Relaxed structures from a DFT study of W at the coincidence interface of Mo(110) with Ta-terminated WC-type TaN(0001)

They can include metastable forms and reference structures, such as a clean host or a free molecule. Learned potentials proposed many of the starting structures, and made any amorphous part.

A periodic cell (Mo89N42Ta56W), relaxed in r2SCAN with the first 43 atoms held:
188
Lattice="0 7.7175 0 -13.6428 0 0 -0.8689 -1.413 24.5561" pbc="T T T"
Mo -1.758 2.197 0.004
N -2.921 0.584 20.647
N -0.978 2.755 20.648
N -3.889 3.339 20.65
N -1.952 5.534 20.647
N -7.773 -1.166 20.66
N -10.701 -0.664 20.681
N -13.643 -0.034 20.654
N -5.828 1.098 20.654
N -8.746 1.564 20.668
N -11.68 2.104 20.679
N -6.8 3.826 20.656
N -9.723 4.302 20.677
N -12.662 4.89 20.669
N -4.857 6.083 20.653
Ta -3.247 -0.994 22.13
Ta -6.16 -0.54 22.134
Ta -9.056 -0.163 22.14
Ta -11.999 0.39 22.127
Ta -1.297 1.133 22.113
Ta -4.219 1.757 22.135
Ta -7.124 2.152 22.134
Ta -10.029 2.562 22.143
Ta -12.984 3.204 22.12
Ta -2.275 3.939 22.121
Ta -5.192 4.478 22.135
Ta -8.088 4.849 22.136
Ta -11.01 5.319 22.138
Ta -13.963 6.031 22.116
Mo -5.319 0.777 24.472
Mo -13.533 0.854 24.507
Mo -8.064 0.914 24.455
Mo -10.793 0.975 24.521
Mo -3.522 3.332 24.538
Mo -14.448 3.413 24.513
Mo -6.231 3.389 24.458
Mo -11.696 3.512 24.545
Mo -8.98 3.528 24.464
Mo -4.416 5.9 24.501
Mo -12.614 6.034 24.532
Mo -7.147 6.01 24.453
Mo -1.721 5.962 24.546
Mo -9.89 6.125 24.488
Mo -8.101 1.01 2.146
Mo -5.386 0.981 2.138
Mo -6.291 3.565 2.132
Mo -7.196 6.148 2.136
Mo -13.561 0.984 2.216
Mo -10.834 1.013 2.183
Mo -2.659 0.964 2.179
Mo -3.572 3.54 2.167
Mo -0.827 3.544 2.202
Mo -11.747 3.579 2.201
Mo -9.007 3.586 2.159
Mo -12.656 6.14 2.216
Mo -4.48 6.118 2.151
Mo -1.741 6.111 2.188
Mo -9.919 6.16 2.17
Mo -12.65 2.278 4.409
Mo -9.917 2.285 4.403
Mo -7.203 2.281 4.385
Mo -4.484 2.268 4.382
Mo -1.752 2.272 4.404
Mo -13.566 4.849 4.409
Mo -5.392 4.846 4.382
Mo -2.663 4.839 4.394
Mo -10.824 4.854 4.407
Mo -8.106 4.857 4.39
Mo -11.734 7.424 4.408
Mo -9.011 7.431 4.397
Mo -6.298 7.422 4.384
Mo -3.574 7.411 4.388
Mo -0.839 7.421 4.408
Mo -13.558 0.989 6.625
Mo -10.828 0.999 6.644
Mo -8.108 0.992 6.648
Mo -5.391 0.981 6.634
Mo -2.666 0.986 6.618
Mo -11.735 3.568 6.636
Mo -9.014 3.568 6.649
Mo -6.299 3.556 6.64
Mo -3.577 3.555 6.619
Mo -0.834 3.561 6.625
Mo -12.644 6.137 6.628
Mo -9.92 6.143 6.648
Mo -7.203 6.133 6.645
Mo -4.483 6.124 6.627
Mo -1.751 6.133 6.62
Mo -3.567 -0.324 8.842
Mo -0.836 -0.301 8.812
Mo -12.658 2.294 8.847
Mo -1.741 2.26 8.816
W -2.652 4.823 8.832
Mo -13.568 4.858 8.825
Mo -11.74 -0.273 8.862
Mo -9.01 -0.283 8.896
Mo -6.295 -0.313 8.881
Mo -4.48 2.248 8.852
Mo -9.915 2.295 8.886
Mo -7.199 2.268 8.895
Mo -5.391 4.824 8.864
Mo -10.824 4.871 8.874
Mo -8.105 4.853 8.9
Mo -2.669 0.926 11.03
Mo -3.574 3.461 11.033
Mo -12.648 6.194 11.044
Mo -5.363 0.878 11.099
Mo -13.569 1.002 11.066
Mo -8.097 1.001 11.133
Mo -10.84 1.105 11.09
Mo -6.27 3.481 11.122
Mo -0.845 3.549 11.082
Mo -9.015 3.622 11.131
Mo -11.741 3.663 11.057
Mo -4.466 6.017 11.061
Mo -7.182 6.098 11.131
Mo -1.754 6.104 11.064
Mo -9.93 6.233 11.118
Ta -6.168 -0.503 13.459
Ta -9.06 -0.132 13.456
Ta -11.991 0.368 13.457
Ta -1.3 1.099 13.475
Ta -4.225 1.771 13.459
Ta -7.133 2.191 13.46
Ta -10.029 2.581 13.452
Ta -12.981 3.167 13.467
Ta -2.275 3.918 13.475
Ta -5.197 4.507 13.457
Ta -8.096 4.885 13.459
Ta -11.005 5.317 13.45
Ta -13.963 5.99 13.473
Ta -3.255 6.716 13.466
N -10.699 -0.662 14.914
N -13.639 -0.053 14.927
N -2.926 0.583 14.944
N -5.831 1.112 14.941
N -8.747 1.579 14.932
N -11.677 2.096 14.91
N -0.977 2.741 14.939
N -3.894 3.344 14.945
N -6.802 3.842 14.94
N -9.722 4.312 14.923
N -12.657 4.872 14.914
N -1.954 5.527 14.943
N -4.862 6.092 14.942
N -7.774 6.568 14.938
Ta -12.009 0.479 16.348
Ta -10.059 2.681 16.35
Ta -11.034 5.434 16.348
Ta -6.163 -0.565 16.355
Ta -9.084 -0.065 16.352
Ta -1.292 1.081 16.354
Ta -4.217 1.658 16.355
Ta -7.136 2.174 16.355
Ta -12.983 3.249 16.35
Ta -2.268 3.853 16.356
Ta -5.19 4.408 16.355
Ta -8.11 4.912 16.354
Ta -13.958 6.024 16.351
Ta -3.242 6.618 16.355
N -10.708 -0.623 17.796
N -13.632 -0.04 17.793
N -2.915 0.55 17.795
N -5.835 1.086 17.798
N -8.758 1.593 17.798
N -11.682 2.139 17.795
N -0.964 2.733 17.794
N -3.889 3.307 17.797
N -6.809 3.827 17.798
N -9.733 4.341 17.797
N -12.657 4.906 17.794
N -1.94 5.503 17.795
N -4.862 6.058 17.797
N -7.783 6.568 17.798
Ta -3.242 -1.1 19.237
Ta -6.162 -0.572 19.24
Ta -9.085 -0.07 19.244
Ta -12.008 0.483 19.241
Ta -1.292 1.086 19.234
Ta -4.215 1.655 19.238
Ta -7.136 2.167 19.241
Ta -10.059 2.678 19.245
Ta -12.983 3.255 19.239
Ta -2.267 3.855 19.235
Ta -5.189 4.404 19.239
Ta -8.11 4.905 19.242
Ta -11.034 5.435 19.244
Ta -13.959 6.03 19.236

A periodic cell (Mo89N42Ta56W), relaxed in r2SCAN with the first 43 atoms held:
188
Lattice="0 7.7175 0 -13.6428 0 0 -0.8689 -1.413 24.5561" pbc="T T T"
Mo -1.758 2.197 0.004
N -2.921 0.584 20.647
N -0.978 2.755 20.648
N -3.889 3.339 20.65
N -1.952 5.534 20.647
N -7.773 -1.166 20.66
N -10.701 -0.664 20.681
N -13.643 -0.034 20.654
N -5.828 1.098 20.654
N -8.746 1.564 20.668
N -11.68 2.104 20.679
N -6.8 3.826 20.656
N -9.723 4.302 20.677
N -12.662 4.89 20.669
N -4.857 6.083 20.653
Ta -3.247 -0.994 22.13
Ta -6.16 -0.54 22.134
Ta -9.056 -0.163 22.14
Ta -11.999 0.39 22.127
Ta -1.297 1.133 22.113
Ta -4.219 1.757 22.135
Ta -7.124 2.152 22.134
Ta -10.029 2.562 22.143
Ta -12.984 3.204 22.12
Ta -2.275 3.939 22.121
Ta -5.192 4.478 22.135
Ta -8.088 4.849 22.136
Ta -11.01 5.319 22.138
Ta -13.963 6.031 22.116
Mo -5.319 0.777 24.472
Mo -13.533 0.854 24.507
Mo -8.064 0.914 24.455
Mo -10.793 0.975 24.521
Mo -3.522 3.332 24.538
Mo -14.448 3.413 24.513
Mo -6.231 3.389 24.458
Mo -11.696 3.512 24.545
Mo -8.98 3.528 24.464
Mo -4.416 5.9 24.501
Mo -12.614 6.034 24.532
Mo -7.147 6.01 24.453
Mo -1.721 5.962 24.546
Mo -9.89 6.125 24.488
Mo -8.102 1.011 2.146
Mo -5.386 0.981 2.138
Mo -6.291 3.565 2.132
Mo -7.196 6.149 2.137
Mo -13.562 0.985 2.216
Mo -10.834 1.015 2.183
Mo -2.659 0.965 2.179
Mo -3.572 3.54 2.167
Mo -0.827 3.545 2.202
Mo -11.747 3.58 2.201
Mo -9.008 3.587 2.159
Mo -12.656 6.142 2.216
Mo -4.481 6.119 2.151
Mo -1.741 6.111 2.188
Mo -9.919 6.161 2.17
Mo -12.65 2.279 4.408
Mo -9.918 2.286 4.403
Mo -7.203 2.283 4.384
Mo -4.484 2.271 4.383
Mo -1.752 2.273 4.404
Mo -5.392 4.848 4.382
Mo -2.663 4.841 4.396
Mo -13.567 4.851 4.409
Mo -10.824 4.855 4.408
Mo -8.107 4.858 4.39
Mo -11.735 7.425 4.408
Mo -9.012 7.432 4.396
Mo -6.299 7.424 4.382
Mo -3.574 7.413 4.389
Mo -0.839 7.422 4.409
Mo -13.559 0.991 6.625
Mo -10.83 1.001 6.642
Mo -8.109 0.993 6.645
Mo -5.392 0.984 6.634
Mo -2.666 0.989 6.619
Mo -11.737 3.571 6.636
Mo -9.013 3.569 6.649
Mo -6.297 3.559 6.639
Mo -3.575 3.559 6.619
Mo -0.834 3.563 6.623
Mo -12.645 6.139 6.629
Mo -9.921 6.146 6.647
Mo -7.203 6.135 6.643
Mo -4.484 6.128 6.625
Mo -1.752 6.135 6.621
Mo -3.566 -0.323 8.842
Mo -0.836 -0.296 8.811
Mo -12.66 2.299 8.846
Mo -1.741 2.265 8.816
Mo -2.652 4.828 8.83
Mo -13.572 4.862 8.825
Mo -11.742 -0.27 8.862
Mo -9.01 -0.278 8.895
Mo -6.294 -0.313 8.879
Mo -9.919 2.298 8.885
W -7.2 2.271 8.893
Mo -4.477 2.25 8.851
Mo -5.389 4.825 8.864
Mo -10.826 4.875 8.874
Mo -8.106 4.856 8.899
Mo -2.671 0.93 11.029
Mo -3.571 3.47 11.03
Mo -12.65 6.197 11.041
Mo -5.365 0.885 11.097
Mo -13.571 1.005 11.064
Mo -8.1 1.003 11.133
Mo -10.842 1.108 11.091
Mo -6.267 3.486 11.122
Mo -9.013 3.623 11.13
Mo -0.843 3.551 11.083
Mo -11.743 3.667 11.056
Mo -4.467 6.023 11.06
Mo -7.182 6.1 11.131
Mo -1.757 6.109 11.064
Mo -9.932 6.236 11.117
Ta -11.005 5.315 13.448
Ta -6.167 -0.502 13.459
Ta -9.06 -0.132 13.456
Ta -11.99 0.365 13.457
Ta -1.299 1.096 13.475
Ta -4.224 1.769 13.458
Ta -7.132 2.192 13.46
Ta -10.029 2.581 13.451
Ta -12.98 3.163 13.468
Ta -2.275 3.913 13.476
Ta -5.195 4.506 13.457
Ta -8.095 4.885 13.459
Ta -13.963 5.986 13.472
Ta -3.253 6.715 13.465
N -10.698 -0.663 14.913
N -13.639 -0.055 14.926
N -2.926 0.581 14.944
N -5.83 1.112 14.94
N -8.747 1.579 14.931
N -11.677 2.094 14.91
N -0.976 2.739 14.939
N -3.893 3.342 14.944
N -6.801 3.842 14.94
N -9.721 4.312 14.922
N -12.656 4.87 14.914
N -1.953 5.525 14.943
N -4.861 6.092 14.942
N -7.773 6.568 14.937
Ta -12.008 0.478 16.348
Ta -10.059 2.68 16.349
Ta -12.982 3.248 16.35
Ta -11.033 5.433 16.347
Ta -6.163 -0.566 16.355
Ta -9.084 -0.065 16.352
Ta -1.291 1.08 16.353
Ta -4.216 1.657 16.355
Ta -7.136 2.174 16.354
Ta -2.267 3.851 16.356
Ta -5.19 4.408 16.355
Ta -8.11 4.912 16.353
Ta -13.958 6.023 16.351
Ta -3.242 6.617 16.355
N -10.707 -0.623 17.796
N -13.632 -0.041 17.793
N -2.915 0.549 17.795
N -5.835 1.085 17.797
N -8.758 1.593 17.798
N -11.682 2.138 17.795
N -0.964 2.732 17.794
N -3.889 3.307 17.796
N -6.809 3.827 17.798
N -9.733 4.34 17.797
N -12.657 4.906 17.794
N -1.939 5.502 17.795
N -4.862 6.058 17.797
N -7.783 6.568 17.798
Ta -3.241 -1.1 19.237
Ta -6.162 -0.572 19.24
Ta -9.084 -0.071 19.244
Ta -12.008 0.482 19.24
Ta -1.291 1.085 19.234
Ta -4.215 1.655 19.238
Ta -7.135 2.167 19.241
Ta -10.059 2.678 19.245
Ta -12.983 3.254 19.239
Ta -2.267 3.854 19.235
Ta -5.189 4.403 19.239
Ta -8.11 4.905 19.242
Ta -11.034 5.435 19.244
Ta -13.959 6.029 19.236

A periodic cell (Mo89N42Ta56W), relaxed in r2SCAN with the first 43 atoms held:
188
Lattice="0 7.7175 0 -13.6428 0 0 -0.8689 -1.413 24.5561" pbc="T T T"
Mo -1.758 2.197 0.004
N -2.921 0.584 20.647
N -0.978 2.755 20.648
N -3.889 3.339 20.65
N -1.952 5.534 20.647
N -7.773 -1.166 20.66
N -10.701 -0.664 20.681
N -13.643 -0.034 20.654
N -5.828 1.098 20.654
N -8.746 1.564 20.668
N -11.68 2.104 20.679
N -6.8 3.826 20.656
N -9.723 4.302 20.677
N -12.662 4.89 20.669
N -4.857 6.083 20.653
Ta -3.247 -0.994 22.13
Ta -6.16 -0.54 22.134
Ta -9.056 -0.163 22.14
Ta -11.999 0.39 22.127
Ta -1.297 1.133 22.113
Ta -4.219 1.757 22.135
Ta -7.124 2.152 22.134
Ta -10.029 2.562 22.143
Ta -12.984 3.204 22.12
Ta -2.275 3.939 22.121
Ta -5.192 4.478 22.135
Ta -8.088 4.849 22.136
Ta -11.01 5.319 22.138
Ta -13.963 6.031 22.116
Mo -5.319 0.777 24.472
Mo -13.533 0.854 24.507
Mo -8.064 0.914 24.455
Mo -10.793 0.975 24.521
Mo -3.522 3.332 24.538
Mo -14.448 3.413 24.513
Mo -6.231 3.389 24.458
Mo -11.696 3.512 24.545
Mo -8.98 3.528 24.464
Mo -4.416 5.9 24.501
Mo -12.614 6.034 24.532
Mo -7.147 6.01 24.453
Mo -1.721 5.962 24.546
Mo -9.89 6.125 24.488
Mo -8.102 1.011 2.146
Mo -5.386 0.982 2.137
Mo -6.292 3.565 2.132
Mo -7.196 6.149 2.136
Mo -13.562 0.985 2.216
Mo -10.834 1.014 2.183
Mo -2.659 0.965 2.179
Mo -3.572 3.54 2.167
Mo -0.827 3.545 2.202
Mo -11.747 3.58 2.201
Mo -9.008 3.587 2.159
Mo -12.656 6.142 2.216
Mo -4.481 6.119 2.151
Mo -1.742 6.111 2.188
Mo -9.919 6.161 2.17
Mo -12.65 2.279 4.408
Mo -9.918 2.286 4.403
Mo -7.204 2.283 4.384
Mo -4.484 2.27 4.383
Mo -1.753 2.273 4.404
Mo -5.392 4.848 4.382
Mo -2.664 4.841 4.396
Mo -13.567 4.851 4.409
Mo -10.825 4.855 4.407
Mo -8.107 4.858 4.39
Mo -11.735 7.425 4.408
Mo -9.012 7.433 4.397
Mo -6.299 7.424 4.382
Mo -3.574 7.412 4.388
Mo -0.84 7.422 4.409
Mo -13.56 0.991 6.625
Mo -10.829 1.001 6.643
Mo -8.109 0.994 6.646
Mo -5.391 0.982 6.634
Mo -2.667 0.989 6.618
Mo -11.738 3.571 6.637
Mo -9.015 3.57 6.648
Mo -6.299 3.558 6.639
Mo -3.577 3.558 6.619
Mo -0.834 3.562 6.623
Mo -12.646 6.138 6.629
Mo -9.922 6.145 6.647
Mo -7.204 6.135 6.644
Mo -4.485 6.128 6.624
Mo -1.752 6.135 6.621
Mo -3.567 -0.322 8.843
Mo -0.837 -0.296 8.811
Mo -12.659 2.297 8.846
Mo -1.743 2.265 8.815
Mo -2.655 4.827 8.829
Mo -13.574 4.862 8.828
Mo -11.741 -0.271 8.861
Mo -9.011 -0.281 8.894
Mo -6.297 -0.31 8.879
Mo -9.918 2.297 8.885
Mo -7.2 2.271 8.893
Mo -4.482 2.251 8.85
Mo -5.392 4.827 8.861
Mo -10.826 4.872 8.873
Mo -8.106 4.855 8.897
Mo -2.674 0.937 11.03
Mo -3.575 3.477 11.029
Mo -12.65 6.193 11.042
Mo -5.366 0.886 11.096
Mo -13.573 0.995 11.066
Mo -8.099 1.004 11.132
Mo -10.841 1.106 11.09
Mo -6.271 3.486 11.119
Mo -0.842 3.547 11.083
Mo -9.015 3.623 11.13
Mo -11.741 3.663 11.056
Mo -4.472 6.026 11.06
Mo -7.185 6.101 11.128
W -1.758 6.11 11.066
Mo -9.93 6.235 11.117
Ta -11.004 5.316 13.449
Ta -6.168 -0.502 13.458
Ta -9.059 -0.132 13.455
Ta -11.989 0.367 13.457
Ta -1.298 1.095 13.475
Ta -4.224 1.769 13.457
Ta -7.132 2.192 13.46
Ta -10.029 2.581 13.451
Ta -12.979 3.165 13.467
Ta -2.276 3.915 13.473
Ta -5.197 4.506 13.457
Ta -8.095 4.885 13.459
Ta -13.961 5.986 13.474
Ta -3.251 6.71 13.466
N -10.698 -0.663 14.913
N -13.638 -0.055 14.927
N -2.925 0.58 14.942
N -5.83 1.112 14.94
N -8.746 1.578 14.931
N -11.676 2.094 14.91
N -0.977 2.738 14.937
N -3.893 3.342 14.944
N -6.801 3.841 14.939
N -9.721 4.312 14.923
N -12.655 4.87 14.915
N -1.952 5.525 14.942
N -4.861 6.091 14.942
N -7.773 6.568 14.937
Ta -12.008 0.478 16.348
Ta -10.058 2.68 16.349
Ta -12.982 3.248 16.35
Ta -11.033 5.433 16.347
Ta -6.162 -0.566 16.354
Ta -9.084 -0.065 16.352
Ta -1.291 1.08 16.353
Ta -4.216 1.657 16.354
Ta -7.135 2.174 16.354
Ta -2.267 3.851 16.355
Ta -5.189 4.407 16.355
Ta -8.109 4.912 16.353
Ta -13.958 6.022 16.352
Ta -3.242 6.616 16.355
N -10.707 -0.623 17.796
N -13.632 -0.041 17.793
N -2.914 0.549 17.795
N -5.835 1.085 17.797
N -8.758 1.593 17.798
N -11.682 2.138 17.795
N -0.964 2.732 17.794
N -3.889 3.306 17.796
N -6.808 3.827 17.798
N -9.733 4.34 17.797
N -12.657 4.906 17.794
N -1.939 5.502 17.795
N -4.862 6.058 17.797
N -7.783 6.568 17.798
Ta -3.241 -1.1 19.237
Ta -6.162 -0.572 19.24
Ta -9.084 -0.071 19.244
Ta -12.008 0.482 19.24
Ta -1.291 1.085 19.234
Ta -4.215 1.655 19.238
Ta -7.135 2.167 19.241
Ta -10.059 2.678 19.245
Ta -12.983 3.254 19.239
Ta -2.267 3.854 19.235
Ta -5.188 4.403 19.239
Ta -8.11 4.905 19.242
Ta -11.034 5.435 19.244
Ta -13.958 6.029 19.236

A periodic cell (Mo89N42Ta56W), relaxed in r2SCAN with the first 43 atoms held:
188
Lattice="0 7.7175 0 -13.6428 0 0 -0.8689 -1.413 24.5561" pbc="T T T"
Mo -1.758 2.197 0.004
N -2.921 0.584 20.647
N -0.978 2.755 20.648
N -3.889 3.339 20.65
N -1.952 5.534 20.647
N -7.773 -1.166 20.66
N -10.701 -0.664 20.681
N -13.643 -0.034 20.654
N -5.828 1.098 20.654
N -8.746 1.564 20.668
N -11.68 2.104 20.679
N -6.8 3.826 20.656
N -9.723 4.302 20.677
N -12.662 4.89 20.669
N -4.857 6.083 20.653
Ta -3.247 -0.994 22.13
Ta -6.16 -0.54 22.134
Ta -9.056 -0.163 22.14
Ta -11.999 0.39 22.127
Ta -1.297 1.133 22.113
Ta -4.219 1.757 22.135
Ta -7.124 2.152 22.134
Ta -10.029 2.562 22.143
Ta -12.984 3.204 22.12
Ta -2.275 3.939 22.121
Ta -5.192 4.478 22.135
Ta -8.088 4.849 22.136
Ta -11.01 5.319 22.138
Ta -13.963 6.031 22.116
Mo -5.319 0.777 24.472
Mo -13.533 0.854 24.507
Mo -8.064 0.914 24.455
Mo -10.793 0.975 24.521
Mo -3.522 3.332 24.538
Mo -14.448 3.413 24.513
Mo -6.231 3.389 24.458
Mo -11.696 3.512 24.545
Mo -8.98 3.528 24.464
Mo -4.416 5.9 24.501
Mo -12.614 6.034 24.532
Mo -7.147 6.01 24.453
Mo -1.721 5.962 24.546
Mo -9.89 6.125 24.488
Mo -8.101 1.01 2.146
Mo -5.386 0.981 2.138
Mo -6.291 3.565 2.132
Mo -7.196 6.148 2.136
Mo -13.561 0.984 2.216
Mo -10.834 1.014 2.183
Mo -2.659 0.964 2.179
Mo -3.572 3.54 2.167
Mo -0.827 3.545 2.202
Mo -11.747 3.579 2.201
Mo -9.007 3.586 2.159
Mo -12.656 6.141 2.216
Mo -4.481 6.118 2.151
Mo -1.741 6.111 2.188
Mo -9.919 6.16 2.17
Mo -12.649 2.278 4.408
Mo -9.917 2.285 4.403
Mo -7.203 2.282 4.385
Mo -4.484 2.269 4.383
Mo -1.752 2.272 4.402
Mo -5.391 4.846 4.383
Mo -2.663 4.84 4.396
Mo -13.566 4.851 4.408
Mo -10.824 4.855 4.407
Mo -8.106 4.857 4.39
Mo -11.734 7.424 4.409
Mo -9.011 7.432 4.397
Mo -6.298 7.423 4.383
Mo -3.574 7.41 4.387
Mo -0.839 7.421 4.409
Mo -13.559 0.99 6.627
Mo -10.827 0.999 6.643
Mo -8.108 0.993 6.648
Mo -5.392 0.98 6.633
Mo -2.667 0.986 6.617
Mo -11.735 3.57 6.636
Mo -9.013 3.568 6.649
Mo -6.297 3.557 6.641
Mo -3.575 3.556 6.621
Mo -0.833 3.562 6.622
Mo -12.645 6.137 6.629
Mo -9.92 6.144 6.648
Mo -7.202 6.133 6.645
Mo -4.484 6.126 6.625
Mo -1.752 6.133 6.621
Mo -3.566 -0.323 8.843
Mo -0.835 -0.3 8.811
Mo -12.655 2.296 8.845
W -1.741 2.262 8.818
Mo -2.652 4.827 8.831
Mo -13.571 4.858 8.826
Mo -11.74 -0.274 8.863
Mo -9.009 -0.282 8.896
Mo -6.294 -0.314 8.881
Mo -4.482 2.248 8.85
Mo -9.915 2.296 8.886
Mo -7.2 2.269 8.895
Mo -5.389 4.826 8.865
Mo -10.825 4.872 8.874
Mo -8.105 4.853 8.899
Mo -2.672 0.922 11.031
Mo -3.571 3.464 11.03
Mo -12.649 6.196 11.043
Mo -5.364 0.88 11.1
Mo -13.572 1.003 11.064
Mo -8.097 1.002 11.133
Mo -10.84 1.107 11.091
Mo -6.269 3.482 11.122
Mo -9.014 3.623 11.131
Mo -0.841 3.55 11.084
Mo -11.74 3.665 11.058
Mo -4.468 6.018 11.062
Mo -7.182 6.098 11.131
Mo -1.755 6.105 11.064
Mo -9.931 6.235 11.118
Ta -6.167 -0.503 13.459
Ta -9.06 -0.132 13.456
Ta -11.991 0.367 13.456
Ta -1.298 1.1 13.476
Ta -4.225 1.77 13.459
Ta -7.133 2.191 13.46
Ta -10.029 2.581 13.452
Ta -12.98 3.166 13.469
Ta -2.278 3.915 13.476
Ta -5.197 4.506 13.457
Ta -8.096 4.885 13.459
Ta -11.005 5.317 13.45
Ta -13.964 5.987 13.471
Ta -3.254 6.716 13.466
N -10.699 -0.662 14.914
N -13.639 -0.053 14.927
N -2.926 0.582 14.944
N -5.831 1.112 14.941
N -8.747 1.579 14.932
N -11.677 2.095 14.91
N -0.977 2.74 14.94
N -3.894 3.343 14.945
N -6.802 3.842 14.94
N -9.722 4.312 14.923
N -12.657 4.871 14.915
N -1.953 5.526 14.943
N -4.861 6.092 14.942
N -7.774 6.568 14.938
Ta -12.008 0.479 16.348
Ta -10.059 2.681 16.35
Ta -11.034 5.434 16.348
Ta -6.163 -0.565 16.355
Ta -9.084 -0.065 16.352
Ta -1.292 1.081 16.354
Ta -4.216 1.658 16.355
Ta -7.136 2.174 16.355
Ta -12.983 3.249 16.35
Ta -2.267 3.852 16.356
Ta -5.19 4.408 16.355
Ta -8.11 4.912 16.354
Ta -13.958 6.023 16.351
Ta -3.242 6.617 16.355
N -10.708 -0.623 17.796
N -13.632 -0.04 17.793
N -2.915 0.549 17.796
N -5.835 1.085 17.798
N -8.758 1.593 17.798
N -11.682 2.139 17.795
N -0.964 2.733 17.795
N -3.889 3.307 17.797
N -6.809 3.827 17.798
N -9.733 4.34 17.797
N -12.657 4.906 17.794
N -1.94 5.503 17.795
N -4.862 6.058 17.797
N -7.783 6.568 17.798
Ta -3.241 -1.1 19.237
Ta -6.162 -0.572 19.24
Ta -9.084 -0.07 19.244
Ta -12.008 0.483 19.24
Ta -1.292 1.085 19.234
Ta -4.215 1.655 19.238
Ta -7.136 2.167 19.241
Ta -10.059 2.678 19.245
Ta -12.983 3.255 19.239
Ta -2.267 3.855 19.235
Ta -5.189 4.404 19.239
Ta -8.11 4.905 19.242
Ta -11.034 5.435 19.244
Ta -13.959 6.029 19.236
